Relaxed structures: Cr3MnGa2

In Cr3MnGa2, one Ga atom in 8 (next to 6 Cr, 4 Ga and 4 Mn) was replaced by Al, Ge or Sn. All runs used one cell of 24 atoms, in which the atoms and the lattice relaxed.

Cr3MnGa2 (P4mm), relaxed in PBEsol:
{"group": "P4mm", "cell": {"a": 2.905, "c": 8.442}, "sites": [["Cr", "1a", 0, 0, 0.0005], ["Cr", "1a", 0, 0, 0.6351], ["Cr", "1b", 0.5, 0.5, 0.5004], ["Ga", "1a", 0, 0, 0.3178], ["Ga", "1b", 0.5, 0.5, 0.8184], ["Mn", "1b", 0.5, 0.5, 0.14]]}

Cr3MnGa2 (P4mm), relaxed in r2SCAN+rVV10:
{"group": "P4mm", "cell": {"a": 2.906, "c": 8.474}, "sites": [["Cr", "1a", 0, 0, 0.0015], ["Cr", "1a", 0, 0, 0.6351], ["Cr", "1b", 0.5, 0.5, 0.5004], ["Ga", "1a", 0, 0, 0.3178], ["Ga", "1b", 0.5, 0.5, 0.8184], ["Mn", "1b", 0.5, 0.5, 0.139]]}

Al substituting for Ga (next to 6 Cr, 4 Ga and 4 Mn) in Cr3MnGa2 (P4mm), 1 in 8, relaxed in r2SCAN:
{"group": "I4mm", "cell": {"a": 5.816, "c": 17.07}, "sites": [["Al", "2a", 0, 0, 0.3416], ["Cr", "2a", 0, 0, 0.1824], ["Cr", "2a", 0, 0, 0.4995], ["Cr", "2a", 0, 0, 0.6827], ["Cr", "2a", 0, 0, 0.9989], ["Cr", "4b", 0, 0.5, 0.1825], ["Cr", "4b", 0, 0.5, 0.4992], ["Cr", "8c", 0.2499, 0.2499, 0.7495], ["Ga", "2a", 0, 0, 0.8411], ["Ga", "4b", 0, 0.5, 0.341], ["Ga", "8c", 0.2499, 0.2499, 0.0908], ["Mn", "8c", 0.2499, 0.2499, 0.4307]]}

Al substituting for Ga (next to 6 Cr, 4 Ga and 4 Mn) in Cr3MnGa2 (P4mm), 1 in 8, relaxed in PBEsol:
{"group": "I4mm", "cell": {"a": 5.8, "c": 16.946}, "sites": [["Al", "2a", 0, 0, 0.3415], ["Cr", "2a", 0, 0, 0.1823], ["Cr", "2a", 0, 0, 0.5002], ["Cr", "2a", 0, 0, 0.6826], ["Cr", "2a", 0, 0, 0.9995], ["Cr", "4b", 0, 0.5, 0.1824], ["Cr", "4b", 0, 0.5, 0.4998], ["Cr", "8c", 0.2499, 0.2499, 0.7495], ["Ga", "2a", 0, 0, 0.8411], ["Ga", "4b", 0, 0.5, 0.3411], ["Ga", "8c", 0.2499, 0.2499, 0.0908], ["Mn", "8c", 0.25, 0.25, 0.4302]]}

Al substituting for Ga (next to 6 Cr, 4 Ga and 4 Mn) in Cr3MnGa2 (P4mm), 1 in 8, relaxed in r2SCAN+rVV10:
{"group": "I4mm", "cell": {"a": 5.803, "c": 17.008}, "sites": [["Al", "2a", 0, 0, 0.3416], ["Cr", "2a", 0, 0, 0.1823], ["Cr", "2a", 0, 0, 0.4997], ["Cr", "2a", 0, 0, 0.6826], ["Cr", "2a", 0, 0, 0.9991], ["Cr", "4b", 0, 0.5, 0.1824], ["Cr", "4b", 0, 0.5, 0.4993], ["Cr", "8c", 0.2499, 0.2499, 0.7495], ["Ga", "2a", 0, 0, 0.8411], ["Ga", "4b", 0, 0.5, 0.3411], ["Ga", "8c", 0.2499, 0.2499, 0.0908], ["Mn", "8c", 0.2499, 0.2499, 0.4306]]}

Ge substituting for Ga (next to 6 Cr, 4 Ga and 4 Mn) in Cr3MnGa2 (P4mm), 1 in 8, relaxed in r2SCAN:
{"group": "I4mm", "cell": {"a": 5.828, "c": 16.953}, "sites": [["Cr", "2a", 0, 0, 0.1824], ["Cr", "2a", 0, 0, 0.4993], ["Cr", "2a", 0, 0, 0.6828], ["Cr", "2a", 0, 0, 0.9992], ["Cr", "4b", 0, 0.5, 0.1826], ["Cr", "4b", 0, 0.5, 0.4993], ["Cr", "8c", 0.2491, 0.2491, 0.2506], ["Ga", "2a", 0, 0, 0.8412], ["Ga", "4b", 0, 0.5, 0.3411], ["Ga", "8c", 0.2499, 0.2499, 0.5909], ["Ge", "2a", 0, 0, 0.3406], ["Mn", "8c", 0.2484, 0.2484, 0.4295]]}

Ge substituting for Ga (next to 6 Cr, 4 Ga and 4 Mn) in Cr3MnGa2 (P4mm), 1 in 8, relaxed in PBEsol:
{"group": "I4mm", "cell": {"a": 5.81, "c": 16.839}, "sites": [["Cr", "2a", 0, 0, 0.1821], ["Cr", "2a", 0, 0, 0.5001], ["Cr", "2a", 0, 0, 0.6827], ["Cr", "2a", 0, 0, 0.9998], ["Cr", "4b", 0, 0.5, 0], ["Cr", "4b", 0, 0.5, 0.1824], ["Cr", "8c", 0.2491, 0.2491, 0.2507], ["Ga", "2a", 0, 0, 0.8412], ["Ga", "4b", 0, 0.5, 0.3411], ["Ga", "8c", 0.25, 0.25, 0.5909], ["Ge", "2a", 0, 0, 0.3407], ["Mn", "8c", 0.2485, 0.2485, 0.4289]]}

Ge substituting for Ga (next to 6 Cr, 4 Ga and 4 Mn) in Cr3MnGa2 (P4mm), 1 in 8, relaxed in r2SCAN+rVV10:
{"group": "I4mm", "cell": {"a": 5.815, "c": 16.893}, "sites": [["Cr", "2a", 0, 0, 0.1823], ["Cr", "2a", 0, 0, 0.4995], ["Cr", "2a", 0, 0, 0.6827], ["Cr", "2a", 0, 0, 0.9993], ["Cr", "4b", 0, 0.5, 0.1825], ["Cr", "4b", 0, 0.5, 0.4995], ["Cr", "8c", 0.2492, 0.2492, 0.2507], ["Ga", "2a", 0, 0, 0.8412], ["Ga", "4b", 0, 0.5, 0.3411], ["Ga", "8c", 0.2499, 0.2499, 0.5909], ["Ge", "2a", 0, 0, 0.3406], ["Mn", "8c", 0.2485, 0.2485, 0.4294]]}

Sn substituting for Ga (next to 6 Cr, 4 Ga and 4 Mn) in Cr3MnGa2 (P4mm), 1 in 8, relaxed in r2SCAN:
{"group": "I4mm", "cell": {"a": 5.859, "c": 17.167}, "sites": [["Cr", "2a", 0, 0, 0.0001], ["Cr", "2a", 0, 0, 0.1795], ["Cr", "2a", 0, 0, 0.5026], ["Cr", "2a", 0, 0, 0.6814], ["Cr", "4b", 0, 0.5, 0.0006], ["Cr", "4b", 0, 0.5, 0.1811], ["Cr", "8c", 0.2468, 0.2468, 0.7476], ["Ga", "2a", 0, 0, 0.8409], ["Ga", "4b", 0, 0.5, 0.3409], ["Ga", "8c", 0.25, 0.25, 0.5908], ["Mn", "8c", 0.2456, 0.2456, 0.9327], ["Sn", "2a", 0, 0, 0.3416]]}

Sn substituting for Ga (next to 6 Cr, 4 Ga and 4 Mn) in Cr3MnGa2 (P4mm), 1 in 8, relaxed in PBEsol:
{"group": "I4mm", "cell": {"a": 5.838, "c": 17.06}, "sites": [["Cr", "2a", 0, 0, 0.001], ["Cr", "2a", 0, 0, 0.1792], ["Cr", "2a", 0, 0, 0.5031], ["Cr", "2a", 0, 0, 0.6812], ["Cr", "4b", 0, 0.5, 0.0013], ["Cr", "4b", 0, 0.5, 0.1809], ["Cr", "8c", 0.2467, 0.2467, 0.7476], ["Ga", "2a", 0, 0, 0.8409], ["Ga", "4b", 0, 0.5, 0.3409], ["Ga", "8c", 0.2499, 0.2499, 0.5908], ["Mn", "8c", 0.2456, 0.2456, 0.9321], ["Sn", "2a", 0, 0, 0.3415]]}

Sn substituting for Ga (next to 6 Cr, 4 Ga and 4 Mn) in Cr3MnGa2 (P4mm), 1 in 8, relaxed in r2SCAN+rVV10:
{"group": "I4mm", "cell": {"a": 5.845, "c": 17.104}, "sites": [["Cr", "2a", 0, 0, 0.0003], ["Cr", "2a", 0, 0, 0.1794], ["Cr", "2a", 0, 0, 0.5027], ["Cr", "2a", 0, 0, 0.6812], ["Cr", "4b", 0, 0.5, 0.0007], ["Cr", "4b", 0, 0.5, 0.181], ["Cr", "8c", 0.2468, 0.2468, 0.7477], ["Ga", "2a", 0, 0, 0.8409], ["Ga", "4b", 0, 0.5, 0.341], ["Ga", "8c", 0.25, 0.25, 0.5908], ["Mn", "8c", 0.2456, 0.2456, 0.9326], ["Sn", "2a", 0, 0, 0.3416]]}
